Relaxed structures from a DFT study of In on Ga's site at the threading mixed (a+c) dislocation in GaN (P63mc)

They can include metastable forms and reference structures, such as a clean host or a free molecule. Learned potentials proposed many of the starting structures, and made any amorphous part.

The defect in the dipole's cell (Ga335InN336, charge -1, net moment 1 μB), relaxed in r2SCAN:
672
Lattice="19.2073 -19.3712 2.4399 18.9034 19.3712 -3.2153 0 0 10.3674" pbc="T T T"
N 21.72 9.216 -1.77
N 16.996 11.975 -1.834
N 23.351 11.996 -1.786
N 15.618 14.819 -1.756
N 20.194 11.98 -1.74
N 18.787 14.763 -1.632
N 21.95 14.763 -1.622
Ga 28.044 7.453 -1.516
Ga 13.712 10.124 -1.51
Ga 15.309 7.276 -1.361
Ga 26.456 10.165 -1.373
N 20.647 17.538 -1.415
N 17.477 17.569 -1.419
Ga 15.386 12.933 -1.274
Ga 24.915 7.429 -1.207
Ga 16.913 10.107 -1.249
Ga 23.307 10.161 -1.175
Ga 24.948 12.918 -1.179
Ga 26.617 4.724 -1.144
Ga 18.555 7.346 -1.13
Ga 21.76 7.39 -1.084
Ga 20.127 10.131 -1.135
Ga 18.601 12.896 -1.103
Ga 21.791 12.908 -1.076
Ga 17.215 15.689 -0.963
Ga 20.332 4.614 -0.915
Ga 23.503 4.656 -0.948
Ga 20.391 15.673 -0.917
Ga 28.583 2.101 -0.827
Ga 25.435 1.936 -0.719
Ga 19.094 18.452 -0.697
Ga 35.341 0.971 -0.625
Ga 32.211 1.267 -0.63
Ga 19.132 1.825 -0.629
Ga 22.288 1.871 -0.647
Ga 30.297 -0.462 -0.548
Ga 24.194 -0.881 -0.355
Ga 27.306 -0.759 -0.388
N 32.568 4.783 -0.383
N 7.083 4.644 -0.272
Ga 12.847 0.54 -0.124
Ga 34.17 3.784 -0.122
N 10.358 4.576 -0.1
N 8.864 7.396 -0.052
In 29.616 -3.503 -0.014
Ga 9.883 0.843 0.038
Ga 6.735 0.915 0.048
Ga 3.572 0.922 0.06
N 10.529 10.2 0.118
N 12.124 7.318 0.241
Ga 16.786 -3.797 0.313
Ga 5.447 3.699 0.271
Ga 8.657 3.668 0.341
N 29.553 4.8 0.252
N 31.776 -4.557 0.412
N 13.73 4.402 0.424
N 27.982 7.474 0.424
Ga 7.213 6.474 0.462
N 13.738 10.157 0.463
Ga 11.929 3.578 0.57
N 15.336 7.273 0.611
N 26.41 10.187 0.571
N 12.204 -4.77 0.726
Ga 31.186 4.068 0.7
Ga 10.43 6.417 0.655
N 24.893 7.422 0.739
N 16.928 10.116 0.716
N 15.391 12.957 0.696
Ga 15.399 -6.587 0.831
N 26.592 4.693 0.799
N 18.569 7.329 0.833
N 20.123 10.135 0.822
N 23.284 10.17 0.775
N 24.902 12.949 0.769
N 10.647 -7.434 0.882
Ga 31.382 -6.379 0.85
N 17.125 4.502 0.932
Ga 29.608 6.603 0.873
N 21.761 7.378 0.87
Ga 12.086 9.205 0.895
N 18.588 12.915 0.857
N 21.761 12.931 0.878
N 33.509 -1.685 1.017
N 20.357 4.583 1.045
N 23.516 4.628 1.003
Ga 13.677 6.289 1.038
N 17.162 15.724 0.998
N 20.344 15.707 1.039
N 28.641 2.003 1.127
Ga 28.022 9.275 1.056
Ga 13.712 12.039 1.135
N 7.558 -7.384 1.237
Ga 13.845 -4.059 1.185
N 25.479 1.882 1.24
Ga 15.287 9.166 1.218
Ga 12.279 -6.582 1.333
N 9.231 -4.664 1.269
Ga 33.239 -3.597 1.316
N 35.36 1.024 1.335
N 32.233 1.326 1.31
N 19.157 1.782 1.329
N 22.319 1.838 1.31
Ga 26.504 6.534 1.303
Ga 24.884 9.251 1.34
N 19.051 18.494 1.257
N 30.299 -0.561 1.384
N 16.002 1.641 1.351
Ga 28.193 3.833 1.387
Ga 16.956 6.396 1.415
Ga 18.518 9.197 1.42
Ga 16.947 11.978 1.382
Ga 23.348 11.994 1.448
Ga 10.697 -9.238 1.496
N 6.173 -4.605 1.502
Ga 23.372 6.483 1.514
Ga 21.723 9.227 1.461
Ga 20.169 11.977 1.486
Ga 15.474 14.793 1.456
N 11.201 -1.984 1.565
N 21.066 -0.962 1.647
N 24.224 -0.919 1.6
N 27.361 -0.854 1.565
Ga 15.589 3.516 1.583
Ga 20.192 6.451 1.551
Ga 18.724 14.744 1.592
Ga 21.917 14.748 1.609
N 8.063 -1.847 1.689
N 14.757 -1.365 1.703
N 17.892 -1.055 1.717
Ga 18.804 3.653 1.742
Ga 25.132 3.738 1.664
Ga 9.17 -6.502 1.781
N 4.906 -1.829 1.77
Ga 35.149 -0.865 1.756
N 12.828 0.571 1.806
Ga 21.992 3.701 1.759
N 34.144 3.863 1.812
Ga 17.434 17.534 1.803
Ga 20.609 17.515 1.812
Ga 10.834 -3.822 1.851
N 23.015 -3.709 1.922
N 26.226 -3.673 1.938
Ga 32.117 -0.616 1.862
N 19.862 -3.748 2.009
N 3.6 0.946 2.016
N 6.76 0.943 2.002
N 9.897 0.885 1.989
Ga 23.958 0.953 2.02
Ga 27.144 1.032 1.952
Ga 30.345 1.43 1.989
N 23.072 -14.724 2.129
Ga 7.775 -3.706 2.139
Ga 17.661 0.833 2.099
Ga 20.797 0.913 2.065
Ga 33.843 2.006 2.121
N 19.903 -14.72 2.195
N 21.619 -6.487 2.177
N 24.813 -6.461 2.15
N 16.764 -3.881 2.249
N 29.559 -3.596 2.193
Ga 14.65 0.58 2.249
N 5.473 3.723 2.229
N 21.631 -11.98 2.271
N 24.829 -11.969 2.256
N 23.269 -9.226 2.257
N 26.488 -9.202 2.321
N 28.062 -6.42 2.299
Ga 4.646 -3.689 2.265
Ga 25.869 -1.792 2.331
Ga 29.044 -1.696 2.306
N 8.687 3.702 2.303
N 16.786 -14.655 2.384
N 18.476 -11.968 2.431
N 20.093 -9.247 2.356
N 18.471 -6.538 2.366
Ga 19.546 -1.882 2.428
Ga 22.705 -1.837 2.36
Ga 12.876 -1.397 2.407
Ga 9.707 -1 2.39
N 7.235 6.492 2.422
Ga 19.612 -18.451 2.534
Ga 16.386 -2.034 2.529
Ga 3.356 -0.92 2.501
Ga 6.526 -0.927 2.459
N 11.959 3.599 2.526
N 31.071 3.775 2.517
N 16.938 -9.256 2.617
Ga 24.661 -4.581 2.635
N 10.465 6.434 2.622
Ga 21.478 -15.683 2.73
N 15.337 -11.935 2.75
Ga 21.483 -4.621 2.674
Ga 27.933 -4.507 2.734
Ga 11.562 1.704 2.72
Ga 2.047 1.848 2.742
Ga 8.386 1.822 2.733
Ga 5.215 1.854 2.72
Ga 18.338 -15.678 2.84
Ga 23.239 -7.367 2.832
N 15.34 -6.559 2.769
N 31.361 -6.351 2.803
N 29.546 6.547 2.811
Ga 20.064 -12.919 2.943
Ga 23.225 -12.905 2.856
Ga 21.698 -10.152 2.936
Ga 24.876 -10.122 2.912
Ga 20.088 -7.409 2.944
Ga 26.445 -7.322 2.887
Ga 18.383 -4.683 2.85
Ga 32.675 4.688 2.861
N 12.119 9.201 2.868
Ga 28.088 -10.108 3.047
N 13.789 -9.239 3.009
N 13.726 -3.778 3.003
Ga 7.102 4.62 2.95
N 13.736 6.299 3.016
N 27.973 9.248 2.997
Ga 18.554 -10.163 3.116
Ga 10.361 4.538 3.112
N 13.727 12.069 3.103
Ga 16.94 -12.886 3.177
N 12.205 -11.893 3.194
Ga 16.969 -7.44 3.231
Ga 29.68 -7.28 3.172
N 26.448 6.496 3.246
Ga 8.853 7.39 3.166
N 15.316 9.17 3.188
N 12.216 -6.525 3.273
Ga 15.316 -4.721 3.326
N 33.159 -3.537 3.266
N 28.094 3.752 3.323
N 24.856 9.237 3.286
Ga 10.492 10.213 3.338
N 16.968 11.994 3.35
Ga 15.415 -10.144 3.445
N 10.639 -9.204 3.437
Ga 31.368 -4.429 3.362
N 16.981 6.379 3.38
N 18.533 9.195 3.381
N 21.717 9.218 3.414
N 20.182 11.986 3.444
N 23.346 11.998 3.398
N 15.487 14.843 3.425
N 15.536 3.522 3.525
Ga 29.699 4.747 3.493
N 20.181 6.429 3.508
N 23.337 6.455 3.464
Ga 12.081 7.307 3.451
Ga 13.831 -12.805 3.59
N 25.062 3.693 3.609
N 18.744 14.769 3.552
N 21.935 14.764 3.562
Ga 13.841 -7.445 3.669
N 9.109 -6.461 3.724
N 35.111 -0.82 3.711
N 18.763 3.623 3.7
N 21.94 3.66 3.712
Ga 13.763 4.424 3.658
Ga 28.044 7.451 3.667
Ga 13.684 10.169 3.666
N 10.738 -3.738 3.786
N 32.081 -0.579 3.801
Ga 15.3 7.292 3.82
Ga 26.455 10.165 3.811
N 20.636 17.538 3.768
N 17.454 17.573 3.762
Ga 12.268 -10.108 3.866
N 27.064 0.997 3.905
N 30.281 1.356 3.924
Ga 16.902 10.119 3.933
Ga 15.35 12.949 3.916
Ga 12.352 -4.727 3.972
N 17.61 0.791 4.048
N 20.738 0.864 4.018
N 23.888 0.904 3.975
Ga 26.617 4.721 4.039
Ga 24.914 7.428 3.976
Ga 20.122 10.135 4.048
Ga 23.305 10.161 4.008
Ga 24.946 12.918 4.004
Ga 10.712 -7.416 4.127
N 7.707 -3.657 4.085
N 33.841 2.088 4.069
Ga 17.082 4.556 4.143
Ga 18.551 7.351 4.053
Ga 21.759 7.391 4.099
Ga 18.585 12.9 4.082
Ga 21.784 12.909 4.108
N 4.592 -3.649 4.216
N 28.935 -1.725 4.247
Ga 33.459 -1.746 4.233
N 14.611 0.551 4.182
Ga 23.504 4.653 4.234
Ga 17.163 15.699 4.211
N 22.64 -1.889 4.313
N 25.797 -1.843 4.281
N 12.821 -1.325 4.342
N 9.648 -0.949 4.349
Ga 20.331 4.615 4.268
Ga 20.372 15.674 4.264
N 19.487 -1.937 4.382
N 6.468 -0.881 4.415
Ga 28.583 2.091 4.359
N 19.637 -18.419 4.491
Ga 7.582 -7.385 4.478
Ga 9.259 -4.69 4.513
N 16.38 -2.114 4.479
N 3.305 -0.879 4.455
Ga 32.197 1.253 4.549
Ga 22.289 1.87 4.536
Ga 25.44 1.924 4.46
Ga 19.083 18.451 4.486
N 21.42 -4.666 4.624
N 24.603 -4.624 4.59
Ga 35.333 0.967 4.558
Ga 15.98 1.717 4.573
Ga 19.131 1.826 4.554
N 21.497 -15.66 4.683
Ga 6.161 -4.621 4.739
N 27.853 -4.568 4.684
Ga 30.297 -0.509 4.653
N 11.499 1.786 4.678
N 2 1.889 4.695
N 5.172 1.894 4.675
N 8.347 1.869 4.69
N 18.345 -15.644 4.79
N 23.234 -12.89 4.811
N 23.21 -7.389 4.787
N 18.3 -4.742 4.794
Ga 11.149 -2.071 4.799
Ga 24.197 -0.885 4.83
Ga 27.317 -0.786 4.787
N 32.571 4.788 4.799
N 20.057 -12.903 4.892
N 21.681 -10.152 4.887
N 24.879 -10.123 4.87
N 20.039 -7.431 4.891
N 26.437 -7.346 4.852
Ga 8.029 -1.881 4.916
Ga 14.729 -1.282 4.94
Ga 17.873 -0.993 4.938
Ga 21.043 -0.923 4.873
N 7.083 4.646 4.912
N 28.113 -10.108 5.014
Ga 4.873 -1.851 4.998
N 16.912 -12.863 5.118
N 18.517 -10.163 5.061
N 29.715 -7.282 5.146
Ga 22.989 -3.676 5.147
Ga 12.847 0.54 5.06
Ga 34.166 3.779 5.06
N 10.357 4.578 5.084
N 8.867 7.404 5.133
Ga 18.093 -17.51 5.248
N 16.898 -7.471 5.174
Ga 19.849 -3.709 5.241
Ga 26.178 -3.632 5.157
Ga 9.882 0.844 5.221
Ga 3.571 0.922 5.244
Ga 6.734 0.915 5.231
N 15.196 -4.813 5.263
N 31.28 -4.372 5.327
Ga 29.391 -3.513 5.33
N 10.536 10.224 5.311
Ga 19.953 -14.757 5.429
Ga 23.107 -14.749 5.358
N 15.36 -10.158 5.386
Ga 21.619 -6.46 5.41
Ga 24.795 -6.427 5.38
N 29.553 4.81 5.431
N 12.124 7.323 5.425
N 13.768 -12.837 5.529
Ga 21.661 -11.99 5.504
Ga 24.84 -11.973 5.482
Ga 23.275 -9.213 5.486
Ga 26.474 -9.185 5.542
Ga 28.015 -6.368 5.527
Ga 16.786 -3.798 5.496
Ga 5.447 3.7 5.454
Ga 8.656 3.669 5.524
Ga 16.857 -14.712 5.624
Ga 20.12 -9.239 5.592
N 13.766 -7.478 5.609
Ga 18.493 -6.509 5.607
N 13.727 4.404 5.607
Ga 7.215 6.478 5.645
N 27.982 7.478 5.607
N 13.743 10.158 5.636
Ga 18.527 -11.989 5.67
N 12.206 -10.134 5.805
Ga 11.929 3.578 5.753
Ga 10.43 6.42 5.838
N 15.336 7.273 5.792
N 26.41 10.188 5.755
Ga 16.987 -9.267 5.858
N 12.203 -4.77 5.909
Ga 31.188 4.083 5.88
N 24.89 7.426 5.922
N 16.93 10.116 5.898
N 15.409 12.962 5.885
Ga 15.404 -11.972 5.991
Ga 15.398 -6.587 6.014
Ga 31.28 -6.245 5.96
N 26.585 4.705 5.98
N 18.568 7.329 6.015
N 20.123 10.135 6.005
N 23.284 10.171 5.958
N 18.595 12.916 6.041
N 24.903 12.95 5.953
N 10.646 -7.434 6.066
N 17.123 4.502 6.114
Ga 29.609 6.609 6.057
N 21.758 7.38 6.053
Ga 12.089 9.211 6.077
N 21.764 12.931 6.061
N 33.466 -1.659 6.199
N 20.354 4.584 6.227
N 23.509 4.636 6.184
Ga 13.676 6.29 6.221
Ga 28.022 9.278 6.24
N 17.193 15.733 6.169
N 20.355 15.708 6.219
Ga 13.846 -9.27 6.252
N 28.63 2.032 6.308
Ga 13.734 12.026 6.307
Ga 12.275 -11.932 6.437
N 7.556 -7.384 6.421
Ga 13.845 -4.06 6.369
N 25.457 1.907 6.415
Ga 15.291 9.162 6.398
N 19.057 18.496 6.44
Ga 12.279 -6.583 6.517
N 9.229 -4.664 6.453
Ga 33.098 -3.543 6.473
N 35.355 1.026 6.518
N 32.233 1.355 6.488
N 16 1.641 6.534
N 19.154 1.783 6.512
N 22.31 1.843 6.492
Ga 26.502 6.542 6.487
Ga 24.883 9.254 6.524
N 30.273 -0.481 6.572
Ga 28.19 3.855 6.566
Ga 16.956 6.396 6.598
Ga 18.52 9.196 6.604
Ga 21.723 9.228 6.645
Ga 16.959 11.974 6.568
Ga 23.35 11.994 6.632
Ga 15.536 14.797 6.645
Ga 10.696 -9.239 6.679
N 6.167 -4.605 6.686
N 11.2 -1.984 6.749
N 27.28 -0.773 6.719
Ga 20.191 6.451 6.735
Ga 23.369 6.488 6.697
Ga 20.173 11.976 6.67
N 21.055 -0.959 6.829
N 24.199 -0.908 6.782
Ga 15.589 3.516 6.767
Ga 25.123 3.754 6.846
Ga 18.742 14.746 6.775
Ga 21.924 14.749 6.792
N 8.06 -1.847 6.873
N 14.755 -1.365 6.886
N 17.887 -1.054 6.9
Ga 35.13 -0.861 6.942
Ga 18.802 3.654 6.925
Ga 21.989 3.704 6.942
Ga 9.169 -6.503 6.964
Ga 10.833 -3.822 7.035
N 4.901 -1.829 6.953
N 12.827 0.57 6.99
N 34.145 3.869 6.995
Ga 17.444 17.536 6.988
Ga 20.614 17.515 6.995
N 22.985 -3.706 7.102
N 26.134 -3.656 7.107
Ga 32.085 -0.582 7.055
Ga 27.113 1.081 7.131
N 18.047 -17.459 7.203
N 19.851 -3.748 7.192
N 29.198 -3.408 7.173
N 3.597 0.945 7.199
N 6.759 0.942 7.186
N 9.896 0.884 7.173
Ga 20.791 0.914 7.248
Ga 23.948 0.962 7.202
Ga 30.345 1.481 7.174
N 23.072 -14.723 7.313
N 24.808 -6.459 7.339
Ga 7.772 -3.706 7.323
Ga 17.658 0.833 7.283
Ga 33.845 2.013 7.303
N 19.901 -14.722 7.379
N 24.83 -11.967 7.44
N 23.268 -9.227 7.44
N 21.615 -6.489 7.362
N 16.76 -3.881 7.433
Ga 4.639 -3.689 7.448
Ga 28.944 -1.577 7.423
Ga 14.649 0.579 7.433
N 5.472 3.722 7.412
N 21.631 -11.981 7.455
N 20.092 -9.248 7.539
N 26.489 -9.196 7.504
N 28.06 -6.395 7.488
Ga 22.69 -1.835 7.542
Ga 25.843 -1.775 7.509
N 8.687 3.701 7.487
N 16.783 -14.658 7.567
N 18.476 -11.969 7.615
N 18.47 -6.538 7.55
Ga 19.539 -1.881 7.612
Ga 12.875 -1.398 7.59
Ga 9.706 -1.001 7.574
Ga 6.523 -0.928 7.643
N 7.236 6.492 7.606
Ga 19.608 -18.452 7.718
Ga 16.383 -2.035 7.713
Ga 3.35 -0.922 7.684
N 11.959 3.597 7.709
N 31.066 3.785 7.694
N 16.938 -9.256 7.8
Ga 24.617 -4.578 7.822
N 10.466 6.431 7.805
Ga 21.477 -15.683 7.913
N 15.338 -11.934 7.933
Ga 21.467 -4.622 7.858
Ga 27.835 -4.468 7.893
Ga 11.561 1.702 7.904
Ga 2.045 1.847 7.925
Ga 8.385 1.821 7.917
Ga 5.214 1.854 7.903
Ga 18.336 -15.679 8.024
Ga 23.226 -12.905 8.04
Ga 23.236 -7.37 8.017
N 15.339 -6.559 7.953
N 31.412 -6.293 7.957
Ga 18.377 -4.684 8.035
Ga 32.675 4.688 8.046
N 29.546 6.55 7.995
Ga 20.064 -12.92 8.126
Ga 21.698 -10.153 8.12
Ga 24.879 -10.12 8.095
Ga 20.086 -7.411 8.128
Ga 26.45 -7.316 8.073
Ga 7.102 4.62 8.133
N 12.127 9.192 8.051
Ga 28.093 -10.095 8.231
N 13.789 -9.238 8.192
N 13.725 -3.778 8.186
N 13.738 6.293 8.2
N 27.974 9.249 8.18
Ga 18.553 -10.164 8.3
Ga 29.711 -7.231 8.347
Ga 10.36 4.536 8.296
Ga 8.855 7.389 8.348
N 13.794 11.987 8.28
Ga 16.939 -12.888 8.36
N 12.207 -11.89 8.377
Ga 16.968 -7.441 8.415
N 33.23 -3.521 8.439
N 26.448 6.499 8.43
N 15.337 9.142 8.37
N 12.216 -6.525 8.456
Ga 15.314 -4.721 8.511
N 28.094 3.763 8.504
N 24.857 9.238 8.47
Ga 10.5 10.21 8.511
Ga 15.416 -10.144 8.629
N 10.64 -9.203 8.62
N 16.988 6.37 8.564
N 23.338 6.456 8.648
Ga 12.082 7.3 8.633
N 18.542 9.186 8.565
N 15.537 3.519 8.71
Ga 29.7 4.752 8.68
N 20.184 6.426 8.692
Ga 13.833 -12.802 8.774
Ga 31.604 -4.502 8.847
N 25.059 3.702 8.793
Ga 13.764 4.419 8.842
Ga 13.841 -7.445 8.852
N 9.11 -6.46 8.907
N 35.122 -0.813 8.895
N 18.765 3.62 8.884
N 21.94 3.662 8.896
Ga 12.269 -10.106 9.049
N 10.738 -3.738 8.97
N 32.09 -0.564 8.99
N 27.053 1.027 9.093
N 30.305 1.407 9.121
Ga 12.352 -4.726 9.155
N 17.611 0.791 9.232
N 20.738 0.865 9.202
N 23.887 0.91 9.159
Ga 10.713 -7.415 9.311
N 7.708 -3.656 9.268
N 33.852 2.095 9.254
Ga 17.085 4.551 9.329
N 4.595 -3.649 9.399
Ga 33.474 -1.731 9.425
N 28.9 -1.576 9.351
N 14.612 0.55 9.366
N 22.638 -1.886 9.497
N 25.796 -1.829 9.469
N 12.822 -1.325 9.526
N 9.649 -0.949 9.533
N 19.487 -1.937 9.567
N 3.308 -0.879 9.638
N 6.47 -0.881 9.598
N 19.633 -18.421 9.674
Ga 7.583 -7.384 9.662
Ga 9.26 -4.69 9.697
N 16.38 -2.114 9.663
N 21.416 -4.665 9.81
N 24.591 -4.618 9.781
Ga 15.98 1.716 9.757
N 21.496 -15.661 9.867
Ga 6.164 -4.621 9.922
N 27.787 -4.587 9.856
N 11.499 1.785 9.862
N 2.003 1.89 9.879
N 5.173 1.894 9.858
N 8.347 1.869 9.873
N 18.344 -15.644 9.973
N 23.233 -12.891 9.994
N 23.211 -7.389 9.971
N 26.44 -7.356 10.036
N 18.299 -4.742 9.979
Ga 11.149 -2.071 9.983
N 20.057 -12.903 10.076
N 21.682 -10.152 10.071
N 24.879 -10.125 10.053
N 20.039 -7.431 10.075
Ga 8.03 -1.881 10.099
Ga 14.73 -1.282 10.124
Ga 17.873 -0.993 10.123
Ga 21.042 -0.922 10.058
N 18.518 -10.163 10.244
N 28.117 -10.106 10.197
Ga 4.875 -1.851 10.181
N 16.912 -12.861 10.301
N 29.754 -7.265 10.326
Ga 22.983 -3.673 10.334
Ga 26.171 -3.627 10.342
Ga 18.09 -17.51 10.432
N 16.898 -7.471 10.358
N 15.196 -4.813 10.447
Ga 19.847 -3.708 10.426
Ga 23.106 -14.75 10.542
Ga 19.953 -14.757 10.613
N 15.36 -10.158 10.57
Ga 21.62 -6.46 10.593
Ga 24.799 -6.427 10.559
N 13.768 -12.836 10.714
Ga 21.662 -11.99 10.688
Ga 24.839 -11.975 10.666
Ga 23.276 -9.213 10.67
Ga 26.474 -9.19 10.727
Ga 28.018 -6.369 10.699
Ga 16.858 -14.709 10.808
Ga 20.12 -9.238 10.776
N 13.766 -7.478 10.792
Ga 18.494 -6.509 10.791
Ga 18.528 -11.988 10.854
N 12.206 -10.132 10.988
Ga 16.987 -9.267 11.042
Ga 15.405 -11.971 11.175
Ga 13.847 -9.269 11.436
Ga 12.276 -11.931 11.621
N 18.052 -17.456 12.386
